Relaxed structures from a DFT study of an O vacancy near the interface of amorphous SiO2 on amorphous InGaZnO4 (model 2)

They can include metastable forms and reference structures, such as a clean host or a free molecule. Learned potentials proposed many of the starting structures, and made any amorphous part.

A reaction's end (Ga20H2In20O149Si35Zn20, charge +2), relaxed in r2SCAN:
246
Lattice="11 0 0 0 11 0 0 0 26.7144" pbc="T T T"
In 8.235 5.678 0.03
In 10.95 9.012 0.041
O 6.734 1.364 0.24
O 3.603 9.024 0.173
Zn 8.591 1.009 0.485
O 7.185 3.862 0.552
O 6.675 6.89 0.739
O 6.824 9.479 0.836
O 9.724 10.6 0.89
Zn 5.672 10.98 0.949
Ga 2.511 10.495 1.042
Zn 10.532 4.002 1.097
Zn 2.64 7.553 1.232
O 9.732 7.907 1.374
O 1.457 0.952 1.611
O 9.478 2.407 1.56
O 3.948 6.235 1.693
O 1.418 9.201 1.796
O 4.095 0.054 1.895
Zn 2.328 2.475 2.05
O 9.104 5.293 1.996
Zn 10.607 0.8 2.317
O 1.041 4.112 2.255
In 8.447 9.27 2.308
Zn 10.693 6.715 2.463
In 7.879 3.393 2.62
In 5.704 6.665 2.611
O 1.516 6.892 2.942
O 3.552 3.343 3.093
In 2.836 5.277 3.219
O 6.604 2.009 3.446
O 7.483 7.621 3.439
Ga 4.564 10.269 3.545
O 8.947 10.916 3.469
O 6.771 5.063 3.631
Ga 1.664 8.635 3.648
O 3.555 8.749 3.727
O 6.387 10.191 3.74
Ga 8.498 5.947 3.827
O 0.283 1.62 4.071
Zn 4.84 2.398 4.147
In 0.162 3.646 4.105
O 9.154 4.024 4.354
O 4.449 6.253 4.425
O 10.082 6.675 4.408
Ga 7.383 0.671 4.493
O 3.885 0.623 4.608
Zn 1.949 0.851 4.63
O 0.956 10.054 4.63
Zn 10.118 0.092 5.093
Zn 6.924 8.652 5.129
O 1.604 4.746 5.191
Ga 5.744 5.156 5.352
Ga 3.719 7.712 5.476
O 1.792 7.81 5.554
O 8.72 1.372 5.657
O 4.591 3.663 5.695
O 5.072 8.991 5.95
O 8.393 9.565 6.018
O 6.645 6.744 6.117
O 6.261 0.965 6.24
Ga 2.802 3.701 6.245
In 0.234 6.402 6.2
O 2.284 1.912 6.304
O 7.056 4.238 6.402
In 9.021 3.29 6.466
Ga 1.117 9.502 6.497
In 4.459 10.982 6.599
O 0.024 0.017 6.89
O 9.537 5.354 7.035
O 3.974 6.664 7.032
Zn 7.958 0.453 7.33
Zn 6.156 2.719 7.297
Ga 7.749 5.83 7.319
O 2.734 9.897 7.267
O 10.895 3.087 7.436
O 10.878 8.351 7.442
Ga 0.856 1.527 7.485
Zn 5.567 7.726 7.523
Ga 9.046 8.864 7.563
O 2.777 4.155 8.006
O 8.042 2.313 8.153
O 1.058 6.126 8.224
O 8.204 7.427 8.339
Ga 2.97 6.022 8.417
O 4.439 0.652 8.606
Zn 0.166 4.464 8.816
O 8.392 10.155 8.755
Zn 3.354 2.508 8.904
O 5.4 3.097 9.019
O 5.423 8.815 9.013
O 1.681 1.437 9.114
O 7.209 5.257 9.051
In 3.521 9.748 9.216
Ga 0.655 7.847 9.256
O 2.572 7.766 9.552
Ga 8.613 2.723 9.843
O 4.22 5.83 9.809
Ga 8.719 6.189 9.819
Ga 5.672 4.683 9.924
O 0.508 9.61 10.024
Zn 9.812 10.58 10.05
O 9.98 1.519 10.12
O 9.502 4.404 10.161
O 10.311 7.108 10.244
In 6.995 8.951 10.333
In 5.305 1.384 10.458
Ga 0.699 1.981 10.551
O 1.04 3.826 10.789
O 3.684 2.636 10.871
O 7.367 2.161 11.117
O 3.47 10.611 11.088
Ga 3.711 7.096 11.161
O 7.864 7.127 11.173
O 6.078 10.644 11.313
O 8.706 9.747 11.52
Ga 2.734 3.919 11.668
O 5.912 4.752 11.749
In 1.55 10.117 11.761
Zn 10.562 4.675 11.931
O 5.312 7.904 11.863
O 0.893 1.105 12.126
O 2.991 5.685 12.231
In 9.643 7.956 12.259
O 2.702 8.267 12.289
In 7.595 0.387 12.486
Zn 6.928 3.403 12.683
O 10.774 6.31 12.844
In 6.683 6.422 12.78
In 4.374 9.661 12.79
Zn 1.456 7.049 13.183
O 0.295 9.072 13.302
O 2.557 3.428 13.432
O 6.154 1.864 13.485
O 8.087 4.756 13.514
O 10.337 3.468 13.593
O 8.996 0.742 13.843
O 8.149 7.602 13.824
O 2.442 10.485 13.814
In 0.935 2.104 13.921
O 5.632 10.497 14.178
In 3.455 5.077 14.271
O 5.266 6.229 14.405
Si 1.13 9.855 14.495
Si 9.175 4.112 14.561
Si 5.607 1.01 14.764
O 0.169 0.079 15.002
O 2.159 6.504 15.078
Si 9.525 10.998 15.143
O 4.146 1.525 15.256
O 8.955 9.514 15.329
O 8.299 3.046 15.415
Si 8.15 8.128 15.354
O 4.008 8.251 15.597
O 9.861 5.036 15.722
Si 5.283 7.252 15.701
O 1.634 2.474 15.761
O 6.584 8.164 15.794
O 1.412 8.91 15.765
O 6.603 1.167 16.044
Si 2.51 7.769 16.05
Si 3.16 2.415 16.158
O 3.874 3.987 16.156
O 9.198 0.807 16.492
Si 7.992 1.875 16.481
O 8.853 7.251 16.494
Si 9.407 5.853 17.047
O 5.064 6.242 16.951
Si 4.646 4.757 17.42
O 2.551 7.512 17.631
O 3.167 1.977 17.705
O 5.93 3.92 17.834
O 8.266 5.083 17.9
O 7.985 2.438 17.991
O 10.593 6.194 18.098
O 0.746 0.779 18.398
Si 7.412 3.851 18.487
O 3.633 4.821 18.655
Si 2.009 1.769 18.802
Si 2.575 7.917 19.194
O 9.838 9.775 19.211
O 1.351 3.157 19.314
Si 10.835 0.042 19.529
O 2.973 9.458 19.462
Si 10.842 6.571 19.655
O 1.122 7.541 19.779
O 2.861 1.083 20.004
O 3.653 7.043 20.009
O 7.363 3.864 20.096
Si 3.783 5.45 20.146
O 9.891 1.119 20.33
O 9.643 7.413 20.361
O 0.071 5.176 20.467
Si 9.238 8.965 20.531
Si 2.527 10.594 20.532
Si 1.215 4.053 20.643
O 0.923 10.514 20.628
O 5.213 5.178 20.774
O 7.647 9.01 20.915
O 2.61 4.775 21.025
Si 6.494 4.41 21.34
Si 9.323 0.524 21.731
O 9.768 9.93 21.786
O 7.712 0.485 21.876
O 0.886 3.053 21.894
O 3.146 10.455 21.994
O 7.359 5.462 22.182
Si 7.197 9.948 22.189
O 5.973 3.184 22.257
O 5.608 9.839 22.305
O 9.983 1.422 22.913
Si 4.372 10.583 23.012
Si 0.401 2.139 23.074
O 4.822 1.089 23.39
O 9.607 4.911 23.399
O 8.854 7.33 23.358
Si 8.24 5.831 23.464
Si 5.337 2.601 23.598
O 7.807 9.641 23.676
O 1.417 1.144 23.831
O 4.028 3.441 24.13
O 0.957 5.829 24.287
O 0.189 3.253 24.381
Si 8.861 8.607 24.353
O 3.885 9.875 24.377
Si 10.693 4.882 24.549
O 6.449 2.725 24.794
O 7.5 5.55 24.845
O 3.197 7.298 24.838
O 10.289 9.137 24.813
H 0.008 2.706 25.201
Si 2.048 6.308 25.416
O 5.592 8.273 25.415
Si 4.007 8.615 25.371
Si 1.438 1.046 25.47
Si 3.465 3.485 25.645
O 8.171 8.083 25.77
H 0.072 1.52 25.928
O 2.697 4.877 25.933
O 2.457 2.224 25.97
O 1.633 10.576 26.047
O 10.168 4.854 26.081
Si 6.268 2.851 26.401
Si 6.744 8.216 26.516
O 1.264 7.096 26.588
O 4.694 3.187 26.677

A reaction's end (Ga20H2In20O149Si35Zn20, charge +2), relaxed in r2SCAN:
246
Lattice="11 0 0 0 11 0 0 0 26.7144" pbc="T T T"
O 6.388 1.044 0.036
Zn 8.037 0.145 0.073
O 3.841 9.058 0.108
In 10.958 9.082 0.1
O 7.237 3.505 0.473
Zn 5.211 10.511 0.478
H 9.366 2.236 0.736
O 6.664 6.799 0.696
O 6.879 9.438 0.674
O 9.656 10.747 0.785
Zn 10.591 4.354 1.099
Zn 2.705 7.672 1.236
Ga 2.386 10.709 1.269
O 9.748 8.103 1.534
O 9.628 2.562 1.607
Zn 2.269 2.681 1.747
O 3.933 6.289 1.68
O 1.465 9.234 1.812
O 4.086 0.081 1.873
O 8.944 5.287 1.928
O 1.445 1.018 2.156
O 1.024 4.209 2.276
Zn 10.454 0.838 2.394
In 8.317 9.286 2.458
In 7.824 3.381 2.617
In 5.684 6.662 2.602
Zn 10.697 6.905 2.568
O 3.502 3.38 2.978
O 1.533 6.948 2.957
In 2.828 5.318 3.225
O 6.566 2.013 3.452
O 7.432 7.593 3.457
Ga 4.596 10.311 3.501
O 8.933 10.977 3.457
O 6.714 5.046 3.609
Ga 1.699 8.671 3.687
O 3.588 8.782 3.714
O 6.42 10.164 3.732
Ga 8.466 5.908 3.781
Zn 4.756 2.424 4.039
In 0.146 3.691 4.121
O 0.088 1.689 4.253
O 9.106 4.02 4.301
Zn 1.877 0.921 4.38
O 4.433 6.276 4.419
O 10.053 6.619 4.402
O 3.858 0.645 4.539
Ga 7.319 0.698 4.53
O 0.935 10.083 4.621
Zn 10.059 0.093 5.153
O 1.598 4.777 5.191
Zn 6.879 8.632 5.191
Ga 5.71 5.151 5.342
Ga 3.721 7.733 5.483
O 4.554 3.662 5.631
O 1.793 7.835 5.552
O 8.641 1.355 5.702
O 5.046 9.02 5.977
O 8.428 9.515 5.953
O 6.609 6.74 6.119
O 6.205 0.95 6.241
O 2.281 1.888 6.23
Ga 2.782 3.684 6.223
In 0.229 6.408 6.21
In 9.007 3.285 6.448
O 7.03 4.235 6.381
Ga 1.092 9.529 6.487
In 4.344 0.051 6.553
O 10.98 0.005 6.924
O 9.514 5.348 6.992
O 3.958 6.657 7.021
Zn 6.133 2.721 7.28
Ga 7.733 5.826 7.302
O 2.703 9.906 7.266
Zn 7.896 0.476 7.376
Ga 0.854 1.529 7.42
O 10.892 3.094 7.399
O 10.871 8.34 7.422
Zn 5.54 7.716 7.538
Ga 9.038 8.862 7.538
O 2.77 4.145 7.982
O 8.02 2.337 8.153
O 1.042 6.11 8.219
O 8.203 7.42 8.318
Ga 2.957 6.013 8.405
O 4.421 0.652 8.589
O 8.366 10.147 8.723
Zn 0.172 4.436 8.816
Zn 3.341 2.505 8.894
O 5.385 3.094 9.004
O 7.199 5.257 9.035
O 5.406 8.785 9.035
O 1.66 1.45 9.066
Ga 0.647 7.845 9.243
In 3.521 9.744 9.198
O 2.562 7.759 9.528
Ga 8.596 2.723 9.844
O 4.215 5.823 9.791
Ga 8.714 6.184 9.803
Ga 5.667 4.676 9.913
O 0.491 9.609 9.999
Zn 9.79 10.57 10.027
O 9.959 1.509 10.103
O 9.491 4.399 10.152
O 10.3 7.109 10.228
In 6.974 8.927 10.348
In 5.289 1.377 10.446
Ga 0.684 1.963 10.518
O 1.022 3.812 10.765
O 3.669 2.627 10.856
O 7.351 2.15 11.111
Ga 3.712 7.086 11.144
O 3.458 10.604 11.07
O 7.859 7.107 11.166
O 6.061 10.637 11.297
O 8.688 9.732 11.499
Ga 2.712 3.906 11.649
O 5.913 4.738 11.736
In 1.538 10.107 11.735
Zn 10.542 4.65 11.932
O 5.311 7.892 11.86
O 0.883 1.096 12.098
O 2.987 5.67 12.209
In 9.637 7.944 12.248
O 2.694 8.254 12.26
In 7.572 0.37 12.482
Zn 6.92 3.389 12.683
O 10.766 6.293 12.823
In 6.686 6.402 12.778
In 4.356 9.649 12.776
Zn 1.456 7.019 13.146
O 0.285 9.063 13.268
O 2.536 3.413 13.41
O 6.143 1.852 13.481
O 8.078 4.734 13.526
O 10.327 3.45 13.595
O 8.981 0.69 13.836
O 8.157 7.574 13.819
O 2.433 10.471 13.789
In 0.925 2.08 13.907
O 5.626 10.482 14.154
In 3.454 5.047 14.252
O 5.261 6.203 14.386
Si 1.122 9.836 14.468
Si 9.166 4.085 14.574
Si 5.596 0.99 14.755
O 0.165 0.058 14.983
O 2.15 6.478 15.031
Si 9.522 10.956 15.137
O 4.136 1.505 15.246
O 8.982 9.462 15.337
O 8.293 3.002 15.409
Si 8.151 8.089 15.355
O 4.001 8.223 15.569
O 1.626 2.446 15.745
O 9.845 4.996 15.75
Si 5.279 7.228 15.681
O 1.405 8.881 15.728
O 6.577 8.149 15.766
O 6.596 1.127 16.032
Si 2.499 7.737 16.009
O 3.856 3.969 16.14
Si 3.15 2.392 16.152
O 9.191 0.763 16.483
Si 7.985 1.831 16.474
O 8.814 7.197 16.506
O 5.071 6.216 16.93
Si 9.383 5.81 17.08
Si 4.646 4.733 17.399
O 2.526 7.455 17.582
O 3.167 1.955 17.696
O 5.923 3.87 17.781
O 8.247 5.029 17.93
O 7.975 2.383 17.986
O 10.553 6.162 18.142
O 0.745 0.797 18.434
Si 7.383 3.788 18.482
O 3.653 4.81 18.646
Si 2.029 1.767 18.821
Si 2.565 7.906 19.132
O 1.413 3.174 19.318
O 2.966 9.455 19.344
O 9.845 9.795 19.279
Si 10.859 0.05 19.579
Si 10.854 6.547 19.692
O 1.128 7.532 19.747
O 2.893 1.053 20.003
O 3.655 7.063 19.957
O 7.285 3.761 20.087
Si 3.806 5.476 20.122
O 9.963 1.122 20.431
O 9.688 7.418 20.424
O 0.125 5.162 20.509
Si 2.562 10.546 20.479
Si 9.306 8.977 20.615
O 0.967 10.461 20.622
Si 1.275 4.031 20.68
O 5.265 5.282 20.715
O 2.669 4.785 21.032
O 7.724 9.042 21.02
Si 6.473 4.425 21.311
Si 9.471 0.542 21.867
O 1.003 2.969 21.875
O 9.861 9.922 21.881
O 3.217 10.298 21.913
O 7.855 0.514 22.049
O 7.443 5.43 22.093
O 5.821 3.296 22.268
Si 7.303 9.986 22.293
O 5.714 9.913 22.368
O 10.155 1.433 23.027
Si 4.387 10.583 22.957
Si 0.537 2.253 23.219
O 4.674 1.137 23.256
O 8.906 7.278 23.346
O 9.6 4.834 23.444
Si 8.268 5.777 23.418
Si 5.187 2.625 23.563
O 7.88 9.604 23.791
O 1.558 1.22 23.986
O 3.875 3.405 24.19
O 0.442 3.372 24.393
O 0.874 5.958 24.36
Si 8.956 8.524 24.368
O 3.97 9.879 24.355
Si 10.744 4.81 24.555
O 6.322 2.647 24.739
O 7.385 5.517 24.731
O 3.191 7.331 24.816
O 10.356 9.103 24.857
O 5.692 8.17 25.292
Si 4.111 8.577 25.286
Si 2.007 6.397 25.43
Si 1.337 1.21 25.599
Si 3.393 3.565 25.72
O 8.283 7.94 25.779
H 10.964 1.548 25.994
O 2.684 4.986 25.984
O 10.099 4.891 26.068
O 2.34 2.387 26.289
Si 6.154 2.629 26.345
O 1.678 10.777 26.269
Si 6.819 8.078 26.43
In 8.08 5.423 26.623
O 1.304 7.227 26.63
O 4.671 3.225 26.686

A reaction's end (Ga20H2In20O149Si35Zn20, charge +2), relaxed in r2SCAN:
246
Lattice="11 0 0 0 11 0 0 0 26.7144" pbc="T T T"
In 8.261 5.74 0.001
In 10.954 9.013 0.104
O 3.512 9.109 0.182
O 6.76 1.406 0.345
Zn 8.691 1.061 0.351
O 7.253 3.893 0.527
O 6.539 6.905 0.618
O 6.811 9.502 0.809
O 9.713 10.591 0.924
Zn 10.544 3.947 1.047
Ga 2.433 10.615 1.078
Zn 5.75 0.058 1.164
Zn 2.604 7.593 1.251
O 9.696 7.873 1.353
O 9.476 2.398 1.581
O 1.407 1.037 1.671
O 3.899 6.269 1.688
O 1.378 9.257 1.79
O 4.054 0.087 1.91
O 9.07 5.312 2
Zn 2.304 2.531 2.111
O 1.003 4.156 2.278
In 8.437 9.281 2.273
Zn 10.546 0.82 2.361
Zn 10.655 6.652 2.437
In 7.865 3.401 2.592
In 5.682 6.663 2.556
O 1.463 6.931 2.933
O 3.566 3.406 3.08
In 2.796 5.322 3.228
O 6.572 2.034 3.436
O 7.439 7.641 3.396
O 8.899 10.905 3.488
O 6.729 5.08 3.61
Ga 4.487 10.286 3.565
Ga 1.593 8.654 3.659
O 3.481 8.771 3.728
O 6.321 10.235 3.68
Ga 8.456 5.962 3.81
O 0.224 1.648 4.116
In 0.11 3.675 4.11
Zn 4.814 2.425 4.153
O 9.104 4.039 4.354
O 4.418 6.287 4.411
O 10.04 6.688 4.403
Ga 7.342 0.689 4.48
O 3.831 0.657 4.616
Zn 1.894 0.878 4.644
O 0.899 10.075 4.635
Zn 10.062 0.096 5.115
Zn 6.886 8.669 5.088
O 1.569 4.768 5.191
Ga 5.708 5.183 5.332
Ga 3.677 7.734 5.466
O 1.745 7.828 5.556
O 8.671 1.385 5.658
O 4.554 3.691 5.697
O 5.037 9.022 5.918
O 8.338 9.576 6.013
O 6.617 6.769 6.098
O 6.215 0.985 6.227
Ga 2.766 3.725 6.249
In 0.187 6.42 6.197
O 2.255 1.934 6.318
O 7.015 4.262 6.391
In 8.979 3.306 6.461
Ga 1.076 9.517 6.504
In 4.413 0.008 6.599
O 10.987 0.032 6.903
O 9.497 5.369 7.039
O 3.942 6.696 7.026
Zn 7.907 0.47 7.327
Zn 6.114 2.745 7.285
Ga 7.707 5.848 7.31
O 2.7 9.905 7.263
O 10.856 3.104 7.432
O 10.831 8.366 7.44
Ga 0.818 1.546 7.487
Zn 5.543 7.759 7.499
Ga 8.997 8.877 7.557
O 2.745 4.178 8.011
O 8.003 2.329 8.147
O 1.025 6.144 8.214
O 8.157 7.442 8.338
Ga 2.943 6.047 8.413
O 4.408 0.657 8.608
O 8.356 10.172 8.75
Zn 0.14 4.479 8.809
Zn 3.324 2.526 8.905
O 5.365 3.105 9.013
O 7.18 5.261 9.043
O 5.397 8.826 9.007
O 1.652 1.451 9.11
Ga 0.623 7.856 9.249
In 3.492 9.752 9.213
O 2.542 7.772 9.546
Ga 8.585 2.733 9.834
O 4.2 5.846 9.802
Ga 8.687 6.194 9.809
Ga 5.644 4.689 9.92
O 0.485 9.616 10.024
Zn 9.789 10.585 10.037
O 9.951 1.526 10.117
O 9.477 4.412 10.15
O 10.277 7.116 10.231
In 6.968 8.953 10.331
In 5.278 1.383 10.455
Ga 0.671 1.986 10.55
O 1.019 3.829 10.786
O 3.661 2.639 10.872
O 7.339 2.167 11.107
O 3.453 10.614 11.086
Ga 3.695 7.098 11.163
O 7.837 7.13 11.168
O 6.061 10.648 11.322
O 8.689 9.749 11.513
Ga 2.709 3.919 11.669
O 5.886 4.752 11.747
In 1.533 10.113 11.761
Zn 10.538 4.681 11.915
O 5.295 7.906 11.87
O 0.876 1.1 12.119
O 2.978 5.683 12.232
In 9.622 7.957 12.25
O 2.688 8.269 12.28
In 7.594 0.4 12.475
Zn 6.905 3.404 12.679
O 10.755 6.314 12.826
In 6.665 6.421 12.78
In 4.364 9.67 12.789
Zn 1.44 7.046 13.173
O 0.29 9.055 13.311
O 2.541 3.422 13.433
O 6.151 1.856 13.489
O 8.082 4.761 13.485
O 10.333 3.475 13.571
O 9.023 0.769 13.805
O 8.132 7.599 13.819
O 2.436 10.478 13.812
In 0.915 2.099 13.912
O 5.612 10.493 14.199
In 3.445 5.064 14.272
O 5.266 6.197 14.426
Si 9.171 4.122 14.535
Si 1.131 9.842 14.5
Si 5.602 1.01 14.774
O 0.164 0.06 14.999
Si 9.519 0.013 15.114
O 2.148 6.501 15.052
O 4.146 1.539 15.269
Si 8.155 8.133 15.346
O 8.884 9.557 15.284
O 8.289 3.054 15.38
O 4.018 8.221 15.624
O 9.864 5.043 15.694
Si 5.286 7.212 15.729
O 1.608 2.44 15.757
O 6.605 8.096 15.841
O 1.43 8.906 15.776
O 6.611 1.174 16.046
Si 2.509 7.744 16.046
Si 3.131 2.4 16.167
O 3.807 3.987 16.183
O 9.208 0.826 16.463
Si 8.003 1.892 16.46
O 8.967 7.311 16.458
Si 9.417 5.874 17.013
O 5.039 6.211 16.982
Si 4.633 4.719 17.434
O 2.526 7.421 17.617
O 3.139 1.95 17.71
O 5.931 3.858 17.747
O 8.188 5.152 17.78
O 8.04 2.483 17.961
O 10.565 6.125 18.128
O 0.733 0.761 18.449
Si 7.411 3.89 18.405
O 3.708 4.739 18.736
Si 2.006 1.746 18.832
Si 2.57 7.838 19.176
O 9.823 9.763 19.258
O 1.381 3.134 19.367
O 2.982 9.387 19.399
Si 10.845 0.007 19.586
Si 10.834 6.514 19.681
O 1.12 7.485 19.778
O 2.884 1.017 19.999
O 7.373 3.968 20.006
O 3.657 6.991 20.01
Si 3.81 5.404 20.216
O 9.941 1.074 20.437
O 9.637 7.381 20.373
O 0.079 5.135 20.509
Si 2.555 10.515 20.477
Si 9.247 8.932 20.572
O 0.962 10.419 20.632
Si 1.22 4.005 20.718
O 5.224 5.173 20.914
O 7.653 9.006 20.984
O 2.619 4.744 21.08
Si 6.601 4.461 21.325
O 9.818 9.854 21.838
Si 9.432 0.47 21.856
O 0.898 2.982 21.932
O 3.272 10.325 21.907
O 7.809 0.451 22.031
O 7.521 5.482 22.142
O 6.237 3.174 22.242
Si 7.277 9.917 22.296
O 5.684 9.828 22.564
Si 4.411 10.693 22.944
O 10.144 1.302 23.039
O 4.807 1.212 23.233
Si 0.529 2.121 23.223
O 9.04 7.199 23.433
Si 5.496 2.661 23.547
O 9.668 4.692 23.468
Si 8.381 5.708 23.483
O 1.655 0.978 23.589
O 7.913 9.531 23.729
O 4.257 3.602 24.038
O 0.951 5.755 24.311
Si 8.949 8.487 24.395
O 0.435 3.107 24.512
O 3.639 10.274 24.466
Si 10.808 4.621 24.598
O 6.528 2.597 24.813
O 7.53 5.482 24.814
O 3.136 7.418 24.812
O 10.346 9.06 24.884
Si 2.361 0.567 24.965
H 9.236 1.12 25.198
H 8.617 1.565 25.167
O 5.509 8.542 25.349
Si 2.048 6.275 25.391
Si 3.902 8.731 25.402
Si 3.612 3.475 25.52
O 2.946 1.94 25.621
O 2.761 4.82 25.836
O 8.116 8.021 25.756
O 1.596 10.696 26.044
O 10.182 4.811 26.099
Si 6.326 2.858 26.42
Si 6.674 8.272 26.462
O 4.779 3.301 26.643
O 1.304 7.042 26.603

A reaction's end (Ga20H2In20O149Si35Zn20, charge +2), relaxed in HSE06:
246
Lattice="11 0 0 0 11 0 0 0 26.7144" pbc="T T T"
In 10.953 9.024 0.043
O 3.625 9.043 0.149
O 6.707 1.321 0.231
Zn 8.581 1.012 0.467
O 7.164 3.812 0.551
O 6.69 6.852 0.728
O 6.832 9.43 0.844
O 9.723 10.609 0.876
Zn 5.646 10.905 0.894
Ga 2.513 10.52 1.031
Zn 10.51 4.008 1.1
Zn 2.663 7.574 1.222
O 9.777 7.946 1.411
O 9.457 2.409 1.546
O 1.463 0.983 1.573
O 3.967 6.259 1.716
O 1.446 9.217 1.789
O 4.1 0.043 1.891
Zn 2.299 2.529 2.018
O 9.078 5.293 1.97
Zn 10.613 0.815 2.293
O 1.015 4.145 2.26
In 8.463 9.273 2.303
Zn 10.721 6.72 2.467
In 7.884 3.386 2.629
In 5.726 6.662 2.611
O 1.542 6.915 2.947
O 3.517 3.363 3.107
In 2.853 5.305 3.23
O 7.488 7.624 3.429
O 6.609 2.028 3.467
O 8.941 10.91 3.461
O 6.784 5.069 3.63
Ga 1.689 8.656 3.646
Ga 4.564 10.292 3.551
O 3.568 8.771 3.75
Ga 8.506 5.95 3.792
O 6.38 10.199 3.758
O 0.297 1.636 4.045
Zn 4.827 2.414 4.138
In 0.181 3.652 4.116
O 9.173 4.018 4.335
O 4.465 6.272 4.429
O 10.088 6.65 4.401
Ga 7.379 0.669 4.488
O 3.89 0.632 4.625
O 0.967 10.06 4.629
Zn 1.947 0.86 4.66
Zn 10.125 0.104 5.08
Zn 6.927 8.657 5.133
O 1.607 4.762 5.188
Ga 5.759 5.17 5.351
Ga 3.728 7.725 5.486
O 8.711 1.363 5.645
O 1.798 7.829 5.555
O 4.602 3.691 5.683
O 5.08 8.997 5.973
O 8.396 9.562 6.025
O 6.65 6.738 6.13
Ga 2.818 3.729 6.24
In 0.248 6.433 6.182
O 6.259 0.969 6.257
O 2.282 1.95 6.302
In 9.001 3.276 6.43
O 7.074 4.244 6.4
Ga 1.131 9.519 6.501
In 4.471 10.981 6.613
O 0.054 0.043 6.869
O 9.56 5.346 7.044
O 3.959 6.691 7.046
Zn 7.955 0.452 7.329
Zn 6.163 2.729 7.304
Ga 7.763 5.827 7.321
O 2.744 9.912 7.279
O 10.87 3.086 7.372
O 10.885 8.373 7.441
Ga 0.862 1.555 7.482
Zn 5.563 7.723 7.537
Ga 9.051 8.869 7.567
O 2.808 4.181 7.992
O 8.052 2.321 8.149
O 1.044 6.14 8.203
O 8.225 7.419 8.321
Ga 2.955 6.035 8.426
O 4.433 0.654 8.616
Zn 10.978 4.548 8.674
O 8.396 10.153 8.755
Zn 3.337 2.546 8.931
O 5.406 3.112 9.025
O 5.43 8.818 9.03
O 1.658 1.495 9.119
O 7.187 5.292 9.05
In 3.533 9.741 9.223
Ga 0.642 7.86 9.263
O 2.552 7.77 9.554
Ga 8.608 2.726 9.843
O 4.206 5.845 9.822
Ga 8.689 6.221 9.83
Ga 5.659 4.702 9.929
O 0.489 9.613 10.047
O 9.972 1.531 10.14
O 9.49 4.421 10.13
Zn 9.797 10.589 10.064
O 10.288 7.126 10.239
In 5.312 1.405 10.439
In 6.972 8.977 10.362
Ga 0.684 2.004 10.573
O 3.716 2.663 10.887
O 1.042 3.811 10.887
O 7.363 2.173 11.119
O 3.448 10.582 11.089
Ga 3.694 7.09 11.185
O 7.841 7.155 11.182
O 6.068 10.677 11.305
O 8.678 9.756 11.53
Ga 2.733 3.903 11.715
O 5.936 4.777 11.747
In 1.535 10.118 11.769
Zn 10.575 4.686 11.937
O 5.289 7.914 11.886
O 0.897 1.106 12.14
O 3.002 5.673 12.261
In 9.621 7.971 12.266
O 2.68 8.261 12.293
In 7.573 0.403 12.491
Zn 6.915 3.414 12.693
O 10.751 6.335 12.829
In 6.668 6.439 12.793
In 4.342 9.661 12.794
Zn 1.433 7.059 13.206
O 0.284 9.073 13.307
O 6.163 1.863 13.499
O 2.582 3.427 13.48
O 10.328 3.46 13.605
O 8.073 4.745 13.556
O 8.13 7.606 13.832
O 2.427 10.474 13.816
O 8.953 0.684 13.872
In 0.937 2.119 13.926
O 5.598 10.503 14.164
In 3.449 5.093 14.297
O 5.259 6.236 14.422
Si 1.116 9.856 14.5
Si 9.17 4.092 14.58
Si 5.6 1.006 14.765
O 0.152 0.072 15.006
O 2.154 6.515 15.086
Si 9.514 10.961 15.165
O 4.151 1.538 15.262
O 8.317 3.014 15.44
Si 8.14 8.107 15.37
O 8.983 9.467 15.37
O 4.003 8.252 15.616
O 9.87 5.01 15.736
Si 5.276 7.255 15.718
O 1.633 2.45 15.766
O 6.575 8.169 15.807
O 1.409 8.914 15.768
O 6.598 1.142 16.043
Si 2.504 7.776 16.059
Si 3.158 2.416 16.162
O 3.859 3.993 16.171
O 9.18 0.765 16.514
Si 7.984 1.841 16.491
O 8.806 7.194 16.499
O 5.053 6.243 16.962
Si 9.412 5.824 17.057
Si 4.653 4.754 17.425
O 2.54 7.508 17.635
O 3.172 1.974 17.705
O 5.951 3.925 17.795
O 8.308 5.033 17.931
O 7.961 2.398 18.002
O 10.597 6.205 18.091
O 0.76 0.774 18.402
Si 7.411 3.822 18.484
O 3.669 4.803 18.68
Si 2.022 1.76 18.804
Si 2.579 7.908 19.195
O 9.856 9.772 19.205
O 1.368 3.146 19.322
Si 10.849 0.037 19.528
O 2.978 9.447 19.458
Si 10.849 6.567 19.649
O 1.133 7.526 19.785
O 2.877 1.068 19.997
O 3.663 7.038 20.004
O 7.326 3.842 20.087
Si 3.791 5.449 20.162
O 9.901 1.112 20.32
O 0.072 5.167 20.448
O 9.657 7.415 20.355
Si 9.252 8.965 20.518
Si 2.538 10.583 20.525
Si 1.218 4.052 20.638
O 0.936 10.512 20.625
O 5.204 5.184 20.824
O 7.664 9.008 20.898
O 2.603 4.783 21.025
Si 6.494 4.403 21.342
Si 9.331 0.521 21.716
O 9.776 9.93 21.772
O 7.724 0.477 21.865
O 0.886 3.059 21.892
O 3.163 10.438 21.982
O 7.387 5.453 22.154
Si 7.218 9.94 22.175
O 5.994 3.178 22.266
O 5.63 9.835 22.286
O 9.984 1.424 22.895
Si 4.393 10.571 22.99
Si 0.397 2.143 23.064
O 4.829 1.08 23.366
O 9.618 4.92 23.391
Si 8.248 5.827 23.444
O 8.856 7.325 23.353
Si 5.344 2.586 23.59
O 7.824 9.632 23.663
O 1.408 1.149 23.822
O 4.039 3.429 24.116
O 0.961 5.825 24.297
O 0.176 3.253 24.37
Si 8.866 8.596 24.351
O 3.923 9.863 24.358
Si 10.693 4.885 24.546
O 6.442 2.692 24.796
O 7.492 5.532 24.811
O 3.203 7.304 24.821
O 10.289 9.121 24.824
H 10.998 2.713 25.183
Si 2.061 6.314 25.407
O 5.602 8.246 25.42
Si 4.025 8.61 25.356
Si 1.432 1.056 25.459
Si 3.467 3.487 25.621
O 8.178 8.064 25.762
H 0.064 1.51 25.917
O 2.434 2.253 25.942
O 2.73 4.89 25.912
O 1.65 10.591 26.033
O 10.153 4.848 26.069
Si 6.246 2.804 26.4
Si 6.759 8.179 26.513
O 1.29 7.101 26.583
O 4.678 3.161 26.664
In 8.191 5.599 26.71
